Relaxed structures from a DFT study of Re at the Σ11 (113)[1-10] symmetric tilt grain boundary in bcc Mo

They can include metastable forms and reference structures, such as a clean host or a free molecule. Learned potentials proposed many of the starting structures, and made any amorphous part.

A periodic cell (Mo167Re), relaxed in r2SCAN with the first 24 atoms held:
168
Lattice="6.6838 7.3892 0 -6.6838 7.3892 0 0 0 27.1508" pbc="T T T"
Mo -1.114 4.393 0.204
Mo 3.342 4.393 0.204
Mo -5.57 7.175 0.159
Mo -1.114 7.175 0.159
Mo 3.342 7.175 0.159
Mo 1.114 11.782 0.204
Mo -1.114 1.754 0.411
Mo -3.342 9.143 0.411
Mo 1.114 9.143 0.411
Mo -3.342 6.43 1.465
Mo 1.114 6.43 1.465
Mo 5.57 6.43 1.465
Mo -3.342 3.718 1.669
Mo 1.114 3.717 1.669
Mo -1.114 11.107 1.669
Mo -5.57 8.432 25.178
Mo -1.114 8.432 25.178
Mo 3.342 8.432 25.178
Mo 1.114 3.627 25.896
Mo -1.114 11.016 25.896
Mo 3.342 11.016 25.896
Mo -3.342 6.364 26.037
Mo 1.114 6.364 26.037
Mo 5.57 6.364 26.037
Mo -5.57 8.522 2.288
Mo -1.114 8.522 2.287
Mo 3.342 8.522 2.287
Mo -1.115 5.724 2.754
Mo 3.341 5.724 2.754
Mo 1.113 13.113 2.754
Mo -1.115 3.082 3.088
Mo -3.343 10.472 3.088
Mo 1.113 10.472 3.09
Mo -3.342 7.801 3.659
Mo 1.114 7.801 3.659
Mo 5.569 7.801 3.659
Mo 1.113 5.057 4.149
Mo -3.343 5.057 4.15
Mo -1.115 12.446 4.15
Mo 1.115 2.417 4.576
Mo -1.113 9.807 4.576
Mo 3.342 9.807 4.576
Mo -5.57 7.102 5.078
Mo -1.114 7.103 5.078
Mo 3.342 7.103 5.078
Mo -1.115 4.418 5.553
Mo 3.343 4.418 5.553
Mo 1.114 11.806 5.555
Mo -1.115 1.753 5.999
Mo -3.341 9.142 5.999
Mo 1.114 9.141 6.003
Mo -3.342 6.447 6.488
Mo 1.115 6.448 6.485
Mo 5.573 6.447 6.489
Mo -3.342 3.755 6.975
Mo 1.115 3.754 6.97
Mo -1.112 11.144 6.975
Mo -5.569 8.46 7.452
Mo -1.113 8.46 7.454
Mo 3.344 8.46 7.454
Mo -1.113 5.761 7.935
Mo 3.344 5.761 7.935
Mo 1.115 13.149 7.938
Mo -1.112 3.095 8.394
Mo -3.339 10.484 8.394
Mo 1.117 10.483 8.398
Mo -3.347 7.813 8.85
Mo 5.578 7.813 8.85
Mo 1.116 7.811 8.852
Mo 1.115 5.083 9.341
Mo -3.338 5.092 9.364
Mo -1.115 12.481 9.363
Mo 1.117 2.475 9.812
Mo -1.115 9.856 9.813
Mo 3.347 9.856 9.813
Mo -5.568 7.098 10.26
Mo -1.104 7.097 10.261
Mo 3.336 7.097 10.26
Mo -1.104 4.442 10.897
Mo 3.338 4.442 10.897
Mo 1.117 11.82 10.896
Mo -1.109 1.789 11.194
Mo -3.341 9.179 11.194
Mo 1.117 9.177 11.196
Mo -3.338 6.363 11.599
Re 1.116 6.368 11.568
Mo 5.572 6.363 11.599
Mo -3.338 3.781 12.322
Mo 1.117 3.83 12.329
Mo -1.113 11.17 12.322
Mo -5.567 8.437 12.461
Mo -1.108 8.422 12.462
Mo 3.341 8.422 12.462
Mo -3.34 7.624 13.732
Mo 1.119 7.593 13.726
Mo 5.577 7.624 13.732
Mo -1.111 3.016 13.777
Mo -3.341 10.405 13.777
Mo 1.116 10.395 13.777
Mo -1.11 5.654 13.999
Mo 3.342 5.655 14.001
Mo 1.116 13.042 13.965
Mo -5.565 8.368 15.041
Mo -1.105 8.367 15.038
Mo 3.342 8.367 15.038
Mo 1.117 3.687 15.242
Mo -1.108 11.079 15.239
Mo 3.342 11.079 15.239
Mo -3.34 6.276 15.86
Mo 1.117 6.277 15.869
Mo 5.574 6.276 15.86
Mo -1.111 1.685 16.328
Mo -3.338 9.075 16.328
Mo 1.117 9.072 16.329
Mo -1.111 4.327 16.662
Mo 3.346 4.327 16.662
Mo 1.117 11.715 16.661
Mo -5.567 6.996 17.233
Mo -1.113 6.997 17.234
Mo 3.346 6.996 17.234
Mo 1.118 2.351 17.724
Mo -1.11 9.741 17.723
Mo 3.346 9.741 17.723
Mo -3.34 4.99 18.148
Mo -1.112 12.379 18.148
Mo 1.115 4.989 18.152
Mo -3.34 7.695 18.652
Mo 1.116 7.696 18.654
Mo 5.572 7.695 18.652
Mo -1.112 2.99 19.128
Mo -3.339 10.379 19.128
Mo 1.117 10.38 19.128
Mo -1.113 5.656 19.575
Mo 3.344 5.656 19.575
Mo 1.116 13.045 19.574
Mo -5.569 8.351 20.062
Mo -1.113 8.351 20.062
Mo 3.343 8.351 20.062
Mo 1.115 3.653 20.548
Mo -1.112 11.042 20.548
Mo 3.343 11.042 20.548
Mo -3.341 6.336 21.024
Mo 1.115 6.336 21.025
Mo 5.571 6.336 21.024
Mo -1.112 1.648 21.513
Mo -3.34 9.037 21.513
Mo 1.116 9.038 21.514
Mo -1.114 4.314 21.968
Mo 3.342 4.314 21.969
Mo 1.114 11.703 21.968
Mo -5.569 6.989 22.426
Mo -1.113 6.989 22.425
Mo 3.343 6.989 22.426
Mo 1.115 2.318 22.938
Mo -1.113 9.707 22.938
Mo 3.343 9.707 22.938
Mo -3.342 4.943 23.384
Mo 1.113 4.944 23.384
Mo -1.115 12.333 23.384
Mo -3.342 7.699 23.831
Mo 1.114 7.699 23.831
Mo 5.57 7.699 23.831
Mo -1.114 2.978 24.471
Mo -3.342 10.368 24.47
Mo 1.113 10.368 24.471
Mo -1.113 5.624 24.766
Mo 3.343 5.624 24.766
Mo 1.115 13.014 24.766

A periodic cell (Mo167Re), relaxed in r2SCAN with the first 24 atoms held:
168
Lattice="6.6838 7.3892 0 -6.6838 7.3892 0 0 0 27.1508" pbc="T T T"
Mo -1.114 4.393 0.204
Mo 3.342 4.393 0.204
Mo -5.57 7.175 0.159
Mo -1.114 7.175 0.159
Mo 3.342 7.175 0.159
Mo 1.114 11.782 0.204
Mo -1.114 1.754 0.411
Mo -3.342 9.143 0.411
Mo 1.114 9.143 0.411
Mo -3.342 6.43 1.465
Mo 1.114 6.43 1.465
Mo 5.57 6.43 1.465
Mo -3.342 3.718 1.669
Mo 1.114 3.717 1.669
Mo -1.114 11.107 1.669
Mo -5.57 8.432 25.178
Mo -1.114 8.432 25.178
Mo 3.342 8.432 25.178
Mo 1.114 3.627 25.896
Mo -1.114 11.016 25.896
Mo 3.342 11.016 25.896
Mo -3.342 6.364 26.037
Mo 1.114 6.364 26.037
Mo 5.57 6.364 26.037
Mo -5.57 8.522 2.287
Mo -1.114 8.523 2.287
Mo 3.342 8.522 2.287
Mo -1.115 5.724 2.753
Mo 3.341 5.724 2.754
Mo 1.113 13.114 2.754
Mo -1.115 3.083 3.091
Mo -3.343 10.472 3.09
Mo 1.113 10.473 3.09
Mo -3.342 7.802 3.659
Mo 1.114 7.802 3.659
Mo 5.57 7.802 3.659
Mo -3.343 5.058 4.151
Mo 1.114 5.058 4.15
Mo -1.115 12.447 4.152
Mo 1.115 2.419 4.576
Mo -1.113 9.809 4.575
Mo 3.343 9.809 4.576
Mo -5.57 7.104 5.079
Mo -1.113 7.104 5.077
Mo 3.343 7.104 5.079
Mo -1.113 4.419 5.553
Mo 3.342 4.419 5.554
Mo 1.114 11.809 5.554
Mo -1.113 1.753 6.001
Mo -3.342 9.143 6
Mo 1.115 9.143 6
Mo -3.341 6.449 6.487
Mo 1.117 6.449 6.486
Mo 5.572 6.448 6.489
Mo -3.341 3.756 6.974
Mo 1.116 3.757 6.974
Mo -1.113 11.145 6.977
Mo -1.112 8.465 7.447
Mo -5.571 8.464 7.451
Mo 3.346 8.464 7.451
Mo -1.112 5.763 7.934
Mo 3.345 5.762 7.94
Mo 1.114 13.152 7.939
Mo -1.111 3.098 8.395
Mo -3.339 10.486 8.396
Mo 1.117 10.486 8.396
Mo -3.344 7.814 8.849
Mo 1.12 7.814 8.849
Mo 5.572 7.812 8.854
Mo -3.341 5.094 9.36
Mo 1.117 5.094 9.36
Mo -1.112 12.482 9.367
Mo 1.114 2.474 9.814
Mo -1.111 9.854 9.816
Mo 3.347 9.863 9.814
Mo -1.111 7.105 10.237
Mo -5.569 7.1 10.258
Mo 3.347 7.101 10.258
Mo -1.11 4.443 10.902
Mo 3.349 4.428 10.901
Mo 1.114 11.817 10.901
Mo -1.11 1.794 11.194
Mo -3.34 9.176 11.196
Mo 1.119 9.177 11.196
Mo -3.344 6.366 11.59
Mo 1.122 6.366 11.59
Mo 5.573 6.363 11.61
Mo -3.338 3.798 12.333
Mo 1.117 3.798 12.333
Mo -1.111 11.161 12.328
Mo -5.57 8.441 12.463
Mo -1.111 8.387 12.461
Mo 3.348 8.441 12.463
Mo -3.337 7.609 13.725
Mo 1.119 7.61 13.725
Mo 5.575 7.633 13.736
Mo -1.112 3.051 13.785
Mo -3.333 10.393 13.782
Mo 1.11 10.393 13.781
Mo 3.349 5.655 13.999
Mo 1.111 13.044 13.999
Re -1.112 5.68 14.162
Mo -5.56 8.363 15.04
Mo -1.109 8.361 15.04
Mo 3.342 8.363 15.039
Mo 1.124 3.686 15.24
Mo -1.111 11.076 15.246
Mo 3.338 11.075 15.24
Mo -3.334 6.271 15.855
Mo 1.112 6.271 15.855
Mo 5.573 6.271 15.856
Mo -1.111 1.691 16.325
Mo -3.34 9.07 16.327
Mo 1.119 9.07 16.327
Mo -1.11 4.329 16.657
Mo 3.344 4.325 16.665
Mo 1.118 11.714 16.665
Mo -5.572 6.996 17.236
Mo -1.111 7 17.24
Mo 3.35 6.996 17.236
Mo 1.114 2.35 17.723
Mo -1.11 9.737 17.722
Mo 3.349 9.74 17.723
Mo -3.34 4.988 18.149
Mo 1.115 4.988 18.149
Mo -1.112 12.377 18.151
Mo -3.341 7.691 18.649
Mo 1.118 7.691 18.649
Mo 5.572 7.691 18.649
Mo -1.112 2.986 19.132
Mo -3.34 10.377 19.128
Mo 1.117 10.377 19.128
Mo -1.112 5.652 19.573
Mo 3.345 5.654 19.575
Mo 1.114 13.044 19.576
Mo -5.568 8.349 20.065
Mo -1.113 8.35 20.064
Mo 3.343 8.349 20.064
Mo 1.117 3.652 20.548
Mo -1.112 11.039 20.547
Mo 3.343 11.04 20.549
Mo -3.341 6.335 21.025
Mo 1.114 6.335 21.025
Mo 5.571 6.335 21.024
Mo -1.112 1.647 21.51
Mo -3.34 9.036 21.511
Mo 1.116 9.036 21.512
Mo -1.113 4.313 21.971
Mo 3.342 4.313 21.969
Mo 1.114 11.702 21.968
Mo -5.569 6.989 22.425
Mo -1.113 6.988 22.425
Mo 3.343 6.989 22.425
Mo 1.115 2.318 22.939
Mo -1.113 9.707 22.939
Mo 3.343 9.707 22.939
Mo -3.342 4.943 23.384
Mo 1.113 4.944 23.383
Mo -1.114 12.332 23.383
Mo -3.342 7.699 23.831
Mo 1.115 7.699 23.831
Mo 5.57 7.699 23.831
Mo -1.115 2.978 24.468
Mo -3.342 10.367 24.47
Mo 1.114 10.367 24.47
Mo -1.113 5.625 24.767
Mo 3.343 5.624 24.767
Mo 1.115 13.013 24.766

A slab (Mo167Re), relaxed in r2SCAN with the first 24 atoms held:
168
Lattice="6.6838 7.3892 0 -6.6838 7.3892 0 0 0 38.97" pbc="T T F"
Mo -5.569 8.437 18.043
Mo -1.113 8.437 18.043
Mo 3.343 8.437 18.043
Mo 1.115 3.625 18.766
Mo -1.113 11.015 18.766
Mo 3.343 11.015 18.766
Mo -3.341 6.361 18.899
Mo 1.115 6.361 18.899
Mo 5.571 6.361 18.899
Mo -1.113 4.411 20.211
Mo 3.343 4.411 20.211
Mo -5.569 7.198 20.186
Mo -1.113 7.197 20.186
Mo 3.343 7.198 20.186
Mo 1.115 11.8 20.211
Mo -1.113 1.77 20.384
Mo -3.341 9.159 20.384
Mo 1.115 9.159 20.384
Mo -3.341 6.44 21.475
Mo 1.115 6.44 21.475
Mo 5.571 6.44 21.475
Mo -3.341 3.725 21.682
Mo 1.115 3.724 21.682
Mo -1.113 11.114 21.682
Mo -3.34 7.728 6.514
Mo 1.116 7.728 6.514
Mo 5.571 7.729 6.514
Mo -1.113 2.901 6.934
Mo -3.341 10.291 6.934
Mo 1.115 10.291 6.934
Mo -1.112 5.601 7.367
Mo 3.344 5.6 7.367
Mo 1.116 12.99 7.367
Mo -5.567 8.327 7.701
Mo -1.111 8.327 7.701
Mo 3.344 8.327 7.701
Mo 1.117 3.621 8.158
Mo -1.111 11.01 8.158
Mo 3.345 11.01 8.158
Mo -3.339 6.351 8.605
Mo 1.117 6.351 8.605
Mo 5.573 6.351 8.605
Mo -1.11 1.692 9.158
Mo -3.338 9.081 9.158
Mo 1.118 9.081 9.158
Mo -1.11 4.373 9.606
Mo 3.346 4.373 9.606
Mo 1.118 11.762 9.606
Mo -5.566 7.044 10.104
Mo -1.11 7.044 10.104
Mo 3.346 7.044 10.104
Mo 1.118 2.325 10.553
Mo -1.11 9.714 10.553
Mo 3.346 9.714 10.553
Mo -3.339 5 11.036
Mo 1.117 5 11.036
Mo -1.111 12.389 11.036
Mo -3.339 7.68 11.516
Mo 1.117 7.68 11.516
Mo 5.572 7.68 11.516
Mo -1.111 2.985 12.008
Mo -3.339 10.374 12.008
Mo 1.117 10.374 12.008
Mo -1.112 5.664 12.465
Mo 3.344 5.664 12.465
Mo 1.116 13.053 12.465
Mo -5.567 8.36 12.945
Mo -1.111 8.36 12.945
Mo 3.345 8.36 12.945
Mo 1.116 3.65 13.401
Mo -1.112 11.039 13.401
Mo 3.344 11.039 13.401
Mo -3.339 6.343 13.88
Mo 1.117 6.344 13.88
Mo 5.573 6.343 13.88
Mo -1.111 1.651 14.369
Mo -3.339 9.041 14.369
Mo 1.116 9.041 14.369
Mo -1.112 4.322 14.842
Mo 3.344 4.322 14.842
Mo 1.116 11.711 14.842
Mo -5.568 6.999 15.294
Mo -1.112 6.999 15.294
Mo 3.344 6.999 15.294
Mo 1.116 2.323 15.812
Mo -1.112 9.713 15.812
Mo 3.344 9.713 15.812
Mo -3.341 4.943 16.244
Mo 1.115 4.943 16.244
Mo -1.113 12.332 16.244
Mo -3.341 7.697 16.695
Mo 1.115 7.697 16.695
Mo 5.571 7.697 16.695
Mo -1.114 2.978 17.334
Mo -3.341 10.368 17.334
Mo 1.114 10.368 17.334
Mo -1.112 5.626 17.643
Mo 3.343 5.627 17.643
Mo 1.115 13.016 17.643
Mo -5.568 8.526 22.312
Mo -1.112 8.526 22.312
Mo 3.343 8.526 22.312
Mo -1.113 5.726 22.774
Mo 3.342 5.726 22.774
Mo 1.114 13.116 22.774
Mo -1.113 3.087 23.09
Mo -3.341 10.476 23.092
Mo 1.115 10.476 23.092
Mo -3.341 7.811 23.676
Mo 1.115 7.811 23.676
Mo 5.571 7.811 23.677
Mo -3.34 5.068 24.158
Mo 1.115 5.068 24.158
Mo -1.113 12.457 24.158
Mo 1.116 2.426 24.592
Mo -1.112 9.815 24.593
Mo 3.344 9.816 24.592
Mo -5.567 7.111 25.099
Mo -1.112 7.112 25.101
Mo 3.343 7.111 25.099
Mo -1.113 4.419 25.575
Mo 3.343 4.419 25.574
Mo 1.114 11.808 25.574
Mo -1.112 1.755 26.008
Mo -3.34 9.147 26.014
Mo 1.116 9.147 26.014
Mo -3.341 6.45 26.492
Mo 1.116 6.45 26.493
Mo 5.572 6.448 26.492
Mo -3.34 3.765 26.971
Mo 1.116 3.765 26.971
Mo -1.112 11.155 26.972
Mo -5.57 8.46 27.459
Mo -1.112 8.458 27.462
Mo 3.346 8.46 27.459
Mo -1.112 5.78 27.947
Mo 3.347 5.781 27.944
Mo 1.113 13.171 27.944
Mo -1.112 3.111 28.414
Mo -3.341 10.496 28.415
Mo 1.117 10.496 28.416
Mo -3.343 7.831 28.868
Mo 1.12 7.831 28.868
Mo 5.573 7.829 28.87
Mo -3.344 5.16 29.358
Mo 1.12 5.16 29.358
Mo -1.112 12.543 29.364
Mo 1.112 2.473 29.815
Mo -1.112 9.867 29.817
Mo 3.348 9.862 29.815
Mo -5.567 7.129 30.365
Mo -1.113 7.123 30.366
Mo 3.342 7.129 30.365
Re -1.113 4.399 30.786
Mo 3.336 4.404 30.82
Mo 1.122 11.793 30.82
Mo -1.113 1.713 31.27
Mo -3.346 9.108 31.268
Mo 1.122 9.108 31.268
Mo -3.318 6.384 31.603
Mo 1.095 6.384 31.602
Mo 5.572 6.383 31.607
Mo -3.301 3.695 32.023
Mo 1.074 3.695 32.024
Mo -1.114 11.074 32.032
Mo -5.577 8.505 32.459
Mo -1.113 8.512 32.456
Mo 3.35 8.505 32.459

A slab (Mo167Re), relaxed in r2SCAN with the first 24 atoms held:
168
Lattice="6.6838 7.3892 0 -6.6838 7.3892 0 0 0 38.97" pbc="T T F"
Mo -5.569 8.437 18.043
Mo -1.113 8.437 18.043
Mo 3.343 8.437 18.043
Mo 1.115 3.625 18.766
Mo -1.113 11.015 18.766
Mo 3.343 11.015 18.766
Mo -3.341 6.361 18.899
Mo 1.115 6.361 18.899
Mo 5.571 6.361 18.899
Mo -1.113 4.411 20.211
Mo 3.343 4.411 20.211
Mo -5.569 7.198 20.186
Mo -1.113 7.197 20.186
Mo 3.343 7.198 20.186
Mo 1.115 11.8 20.211
Mo -1.113 1.77 20.384
Mo -3.341 9.159 20.384
Mo 1.115 9.159 20.384
Mo -3.341 6.44 21.475
Mo 1.115 6.44 21.475
Mo 5.571 6.44 21.475
Mo -3.341 3.725 21.682
Mo 1.115 3.724 21.682
Mo -1.113 11.114 21.682
Mo -3.344 7.727 6.513
Mo 1.112 7.727 6.513
Mo 5.567 7.728 6.513
Mo -1.117 2.901 6.933
Mo -3.345 10.29 6.933
Mo 1.111 10.29 6.933
Mo -1.116 5.6 7.366
Mo 3.34 5.6 7.367
Mo 1.112 12.989 7.367
Mo -5.571 8.326 7.699
Mo -1.116 8.326 7.699
Mo 3.341 8.326 7.699
Mo 1.113 3.62 8.157
Mo -1.115 11.009 8.157
Mo 3.341 11.009 8.157
Mo -3.343 6.35 8.605
Mo 1.113 6.35 8.605
Mo 5.569 6.35 8.604
Mo -1.114 1.691 9.157
Mo -3.342 9.08 9.157
Mo 1.114 9.08 9.157
Mo -1.113 4.372 9.605
Mo 3.342 4.372 9.605
Mo 1.115 11.761 9.605
Mo -5.57 7.043 10.103
Mo -1.114 7.043 10.103
Mo 3.342 7.043 10.103
Mo 1.114 2.324 10.552
Mo -1.114 9.713 10.552
Mo 3.342 9.713 10.552
Mo -3.342 4.999 11.035
Mo 1.114 4.999 11.035
Mo -1.114 12.388 11.035
Mo -3.343 7.679 11.515
Mo 1.113 7.679 11.515
Mo 5.569 7.679 11.515
Mo -1.114 2.984 12.008
Mo -3.342 10.374 12.008
Mo 1.114 10.373 12.008
Mo -1.115 5.663 12.465
Mo 3.341 5.663 12.465
Mo 1.113 13.052 12.465
Mo -5.57 8.359 12.944
Mo -1.114 8.359 12.944
Mo 3.342 8.359 12.944
Mo 1.114 3.65 13.4
Mo -1.114 11.039 13.4
Mo 3.342 11.039 13.4
Mo -3.342 6.343 13.88
Mo 1.114 6.343 13.88
Mo 5.57 6.343 13.88
Mo -1.114 1.651 14.369
Mo -3.342 9.04 14.369
Mo 1.114 9.04 14.369
Mo -1.114 4.321 14.841
Mo 3.342 4.321 14.841
Mo 1.114 11.711 14.841
Mo -5.57 6.999 15.293
Mo -1.114 6.999 15.293
Mo 3.342 6.999 15.294
Mo 1.115 2.323 15.811
Mo -1.113 9.712 15.811
Mo 3.343 9.712 15.811
Mo -3.342 4.942 16.243
Mo 1.114 4.942 16.244
Mo -1.114 12.332 16.243
Mo -3.342 7.696 16.695
Mo 1.114 7.696 16.695
Mo 5.57 7.696 16.695
Mo -1.114 2.978 17.334
Mo -3.342 10.368 17.334
Mo 1.114 10.368 17.334
Mo -1.113 5.626 17.643
Mo 3.343 5.626 17.643
Mo 1.115 13.016 17.643
Mo -5.568 8.526 22.312
Mo -1.112 8.526 22.313
Mo 3.343 8.527 22.312
Mo -1.114 5.727 22.773
Mo 3.342 5.726 22.774
Mo 1.114 13.115 22.774
Mo -1.113 3.087 23.092
Mo -3.341 10.476 23.093
Mo 1.115 10.476 23.093
Mo -3.341 7.811 23.676
Mo 1.115 7.812 23.676
Mo 5.571 7.811 23.676
Mo -3.341 5.068 24.158
Mo 1.115 5.068 24.158
Mo -1.113 12.457 24.16
Mo 1.117 2.426 24.592
Mo -1.112 9.814 24.596
Mo 3.343 9.815 24.592
Mo -5.569 7.112 25.099
Mo -1.112 7.112 25.101
Mo 3.344 7.112 25.099
Mo -1.114 4.417 25.571
Mo 3.343 4.419 25.575
Mo 1.114 11.808 25.575
Mo -1.112 1.757 26.013
Mo -3.34 9.147 26.016
Mo 1.116 9.147 26.016
Mo -3.34 6.449 26.49
Mo 1.115 6.449 26.49
Mo 5.571 6.449 26.491
Mo -3.339 3.766 26.971
Mo 1.114 3.766 26.971
Mo -1.112 11.154 26.976
Mo -5.57 8.459 27.458
Mo -1.112 8.455 27.467
Mo 3.345 8.459 27.458
Mo -1.112 5.781 27.945
Mo 3.343 5.78 27.944
Mo 1.116 13.17 27.944
Mo -1.112 3.106 28.414
Mo -3.342 10.495 28.416
Mo 1.117 10.495 28.416
Mo -3.34 7.829 28.866
Mo 1.117 7.829 28.866
Mo 5.572 7.828 28.868
Mo -3.335 5.156 29.359
Mo 1.111 5.156 29.359
Mo -1.112 12.547 29.36
Mo 1.113 2.474 29.818
Mo -1.112 9.86 29.822
Mo 3.346 9.863 29.818
Mo -5.566 7.13 30.362
Re -1.113 7.125 30.36
Mo 3.34 7.13 30.362
Mo -1.113 4.421 30.812
Mo 3.338 4.408 30.816
Mo 1.119 11.797 30.816
Mo -1.113 1.705 31.269
Mo -3.338 9.099 31.267
Mo 1.112 9.099 31.267
Mo -3.321 6.397 31.604
Mo 1.096 6.397 31.604
Mo 5.571 6.39 31.609
Mo 1.114 3.689 32.03
Mo -1.114 11.095 32.021
Mo 3.342 11.078 32.03
Mo -1.114 8.464 32.448
Mo -5.559 8.498 32.455
Mo 3.33 8.498 32.455

A slab (Mo167Re), relaxed in r2SCAN with the first 24 atoms held:
168
Lattice="6.6838 7.3892 0 -6.6838 7.3892 0 0 0 38.97" pbc="T T F"
Mo -5.569 8.437 18.043
Mo -1.113 8.437 18.043
Mo 3.343 8.437 18.043
Mo 1.115 3.625 18.766
Mo -1.113 11.015 18.766
Mo 3.343 11.015 18.766
Mo -3.341 6.361 18.899
Mo 1.115 6.361 18.899
Mo 5.571 6.361 18.899
Mo -1.113 4.411 20.211
Mo 3.343 4.411 20.211
Mo -5.569 7.198 20.186
Mo -1.113 7.197 20.186
Mo 3.343 7.198 20.186
Mo 1.115 11.8 20.211
Mo -1.113 1.77 20.384
Mo -3.341 9.159 20.384
Mo 1.115 9.159 20.384
Mo -3.341 6.44 21.475
Mo 1.115 6.44 21.475
Mo 5.571 6.44 21.475
Mo -3.341 3.725 21.682
Mo 1.115 3.724 21.682
Mo -1.113 11.114 21.682
Mo 1.112 7.724 6.512
Mo 5.57 7.724 6.512
Mo -3.343 7.783 6.487
Mo -1.12 2.908 6.932
Mo 1.117 10.297 6.932
Re -3.342 10.308 7.033
Mo 3.342 5.581 7.335
Mo -1.124 5.606 7.367
Mo 1.125 12.994 7.367
Mo -5.564 8.33 7.69
Mo -1.119 8.33 7.689
Mo 3.342 8.322 7.699
Mo 1.11 3.631 8.145
Mo -1.108 11.02 8.145
Mo 3.343 11.013 8.156
Mo -3.341 6.355 8.598
Mo 1.115 6.354 8.602
Mo 5.57 6.354 8.602
Mo -1.112 1.694 9.153
Mo -3.34 9.067 9.178
Mo 1.116 9.084 9.153
Mo -1.114 4.374 9.606
Mo 3.344 4.385 9.618
Mo 1.118 11.763 9.606
Mo -5.57 7.046 10.102
Mo -1.111 7.046 10.102
Mo 3.343 7.045 10.094
Mo 1.115 2.326 10.551
Mo -1.112 9.716 10.551
Mo 3.343 9.715 10.553
Mo -3.341 5 11.029
Mo 1.115 5.001 11.032
Mo -1.113 12.391 11.032
Mo -3.341 7.676 11.525
Mo 1.114 7.68 11.514
Mo 5.571 7.68 11.514
Mo -1.114 2.987 12.008
Mo -3.341 10.375 12.009
Mo 1.116 10.376 12.008
Mo -1.113 5.664 12.465
Mo 3.342 5.666 12.465
Mo 1.114 13.053 12.465
Mo -5.57 8.36 12.946
Mo -1.111 8.36 12.946
Mo 3.343 8.359 12.942
Mo 1.115 3.65 13.399
Mo -1.114 11.039 13.399
Mo 3.343 11.038 13.402
Mo -3.341 6.342 13.877
Mo 1.116 6.343 13.88
Mo 5.571 6.343 13.88
Mo -1.113 1.651 14.368
Mo -3.341 9.042 14.371
Mo 1.115 9.04 14.368
Mo -1.113 4.321 14.841
Mo 3.343 4.321 14.841
Mo 1.115 11.71 14.841
Mo -5.569 6.999 15.294
Mo -1.113 6.999 15.294
Mo 3.343 7 15.293
Mo 1.116 2.324 15.811
Mo -1.113 9.713 15.812
Mo 3.343 9.712 15.81
Mo -3.342 4.942 16.244
Mo 1.114 4.942 16.243
Mo -1.114 12.332 16.243
Mo -3.341 7.696 16.693
Mo 1.114 7.696 16.694
Mo 5.571 7.696 16.694
Mo -1.114 2.978 17.334
Mo -3.342 10.368 17.336
Mo 1.114 10.367 17.334
Mo -1.113 5.627 17.643
Mo 3.343 5.627 17.642
Mo 1.115 13.016 17.643
Mo -5.568 8.526 22.312
Mo -1.112 8.527 22.312
Mo 3.344 8.527 22.312
Mo -1.114 5.727 22.774
Mo 3.342 5.727 22.774
Mo 1.114 13.116 22.774
Mo -1.113 3.087 23.093
Mo -3.341 10.477 23.093
Mo 1.115 10.477 23.093
Mo -3.341 7.812 23.676
Mo 1.115 7.812 23.676
Mo 5.571 7.812 23.676
Mo -3.341 5.069 24.159
Mo 1.115 5.069 24.159
Mo -1.113 12.458 24.159
Mo 1.116 2.426 24.593
Mo -1.112 9.816 24.593
Mo 3.344 9.816 24.593
Mo -5.568 7.112 25.1
Mo -1.112 7.113 25.1
Mo 3.344 7.112 25.1
Mo -1.113 4.42 25.574
Mo 3.342 4.42 25.574
Mo 1.114 11.809 25.574
Mo -1.112 1.757 26.015
Mo -3.34 9.147 26.014
Mo 1.116 9.147 26.014
Mo -3.34 6.449 26.492
Mo 1.116 6.449 26.492
Mo 5.571 6.449 26.492
Mo -3.34 3.765 26.972
Mo 1.116 3.765 26.972
Mo -1.112 11.155 26.972
Mo -5.568 8.458 27.46
Mo -1.112 8.458 27.459
Mo 3.344 8.458 27.46
Mo -1.112 5.779 27.945
Mo 3.344 5.779 27.945
Mo 1.116 13.168 27.945
Mo -1.112 3.105 28.414
Mo -3.34 10.494 28.414
Mo 1.116 10.494 28.414
Mo -3.339 7.828 28.868
Mo 1.116 7.828 28.868
Mo 5.572 7.828 28.868
Mo -3.34 5.155 29.364
Mo 1.116 5.155 29.364
Mo -1.112 12.544 29.364
Mo 1.116 2.473 29.816
Mo -1.112 9.862 29.816
Mo 3.344 9.862 29.816
Mo -5.569 7.131 30.364
Mo -1.113 7.131 30.364
Mo 3.343 7.131 30.364
Mo -1.113 4.403 30.817
Mo 3.342 4.403 30.817
Mo 1.115 11.792 30.817
Mo -1.113 1.718 31.27
Mo -3.341 9.107 31.27
Mo 1.115 9.107 31.27
Mo -3.341 6.387 31.605
Mo 1.115 6.387 31.605
Mo 5.571 6.387 31.605
Mo 1.114 3.686 32.036
Mo -1.114 11.075 32.036
Mo 3.342 11.075 32.036
Mo -5.57 8.512 32.459
Mo -1.114 8.512 32.459
Mo 3.342 8.512 32.459
